Relaxed structures: GaAs0.6875Sb0.3125/In0.75Al0.25As on InP(110)

Each layer is strained to the substrate's lattice, and an alloy is one quasirandom cell.

A superlattice of the two layers (Al8As54Ga32In24Sb10), relaxed in r2SCAN:
128
Lattice="8.3226 0 0 0 11.77 0 0 0 33.3721" pbc="T T T"
As 2.083 10.288 0.946
Ga 0.111 0.05 1.027
Ga 4.058 0.049 1.029
Ga 0.02 5.904 1.002
Ga 4.147 5.9 0.982
Sb 6.248 10.364 1.035
As 2.09 4.515 1.092
As 6.237 4.545 1.068
As 0.023 1.624 2.935
Ga 2.087 8.781 2.918
As 4.138 1.611 2.99
Ga 6.243 3.016 3.008
As 0.017 7.351 3.01
As 4.145 7.354 2.95
Ga 6.235 8.691 3.021
Ga 2.078 3.028 3.052
Ga 8.318 0.167 4.887
Ga 4.15 5.861 4.912
Ga 4.158 0.22 5.044
As 2.086 4.485 5.043
As 6.237 4.476 5.032
Ga 0.016 5.907 5.042
Sb 2.077 10.385 5
Sb 6.241 10.371 5.024
Sb 0.01 1.605 7.069
As 4.14 1.625 7.096
Ga 2.159 3.114 7.096
Ga 6.153 3.092 7.104
As 0.025 7.352 7.093
Sb 4.152 7.372 7.064
Ga 6.354 8.804 7.103
Ga 1.989 8.892 7.16
Ga 4.078 0.132 9.11
As 2.084 4.493 9.146
As 6.238 4.491 9.139
Ga 0.001 5.899 9.115
Ga 0.093 0.07 9.2
Ga 4.161 5.849 9.188
As 2.083 10.364 9.152
Sb 6.244 10.362 9.183
As 0.02 1.632 11.096
As 4.141 1.621 11.115
Ga 2.073 3.038 11.147
Ga 6.247 3.009 11.12
As 0.014 7.349 11.126
As 4.139 7.338 11.125
Ga 2.093 8.783 11.08
Ga 6.222 8.687 11.19
Ga 8.322 0.148 13.019
Ga 4.159 0.203 13.144
As 6.237 4.489 13.136
Ga 4.151 5.86 13.084
As 2.082 4.49 13.161
Ga 0.007 5.915 13.161
Sb 2.078 10.375 13.173
Sb 6.243 10.372 13.198
As 4.161 1.617 15.168
Sb 8.318 1.597 15.172
Ga 2.164 3.057 15.178
Ga 6.154 3.067 15.175
Sb 4.168 7.395 15.21
As 8.321 7.38 15.193
Ga 1.983 8.838 15.308
Ga 6.345 8.845 15.316
In 4.16 0.005 17.305
As 2.087 4.289 17.288
As 6.235 4.275 17.308
As 6.238 10.172 17.349
In 8.319 5.846 17.351
As 2.083 10.169 17.361
In 8.32 11.724 17.418
In 4.164 5.814 17.475
In 2.101 2.915 19.521
As 4.15 1.3 19.626
As 0.004 1.401 19.584
In 6.216 2.913 19.565
As 0.001 7.213 19.613
In 2.098 8.765 19.593
In 6.223 8.758 19.551
As 4.16 7.191 19.68
As 2.08 4.512 21.62
As 6.144 10.309 21.644
As 6.241 4.546 21.657
Al 0.017 5.869 21.667
Al 4.143 5.855 21.712
In 0.026 11.688 21.714
Al 4.142 11.694 21.676
As 2.185 10.216 21.789
As 4.162 1.333 23.684
In 2.104 2.929 23.713
In 6.218 2.933 23.734
As 0.1 7.297 23.683
As 4.06 7.27 23.721
In 6.226 8.739 23.722
As 0 1.427 23.816
Al 2.098 8.739 23.761
As 2.085 10.077 25.84
As 2.092 4.305 25.925
As 6.233 4.333 25.935
In 0.017 5.865 25.922
In 4.147 5.864 25.939
As 6.242 10.17 25.902
In 0.026 11.687 25.94
In 4.14 11.698 25.925
As 0.004 1.387 28.108
In 2.1 2.909 28.123
In 6.218 2.921 28.146
In 2.096 8.758 28.123
In 6.227 8.759 28.085
As 4.149 1.3 28.202
As 4.164 7.191 28.193
As 8.321 7.217 28.194
As 2.08 4.512 30.194
As 6.242 4.533 30.247
Al 0.021 5.864 30.244
Al 4.14 5.854 30.241
As 6.142 10.313 30.166
As 2.181 10.218 30.311
In 0.022 11.704 30.269
Al 4.138 11.704 30.259
In 6.226 8.696 32.203
As 4.14 1.342 32.295
In 2.105 2.987 32.325
As 4.043 7.24 32.283
As 0.116 7.268 32.287
Al 2.098 8.78 32.309
As 0.022 1.435 32.395
In 6.219 2.947 32.353
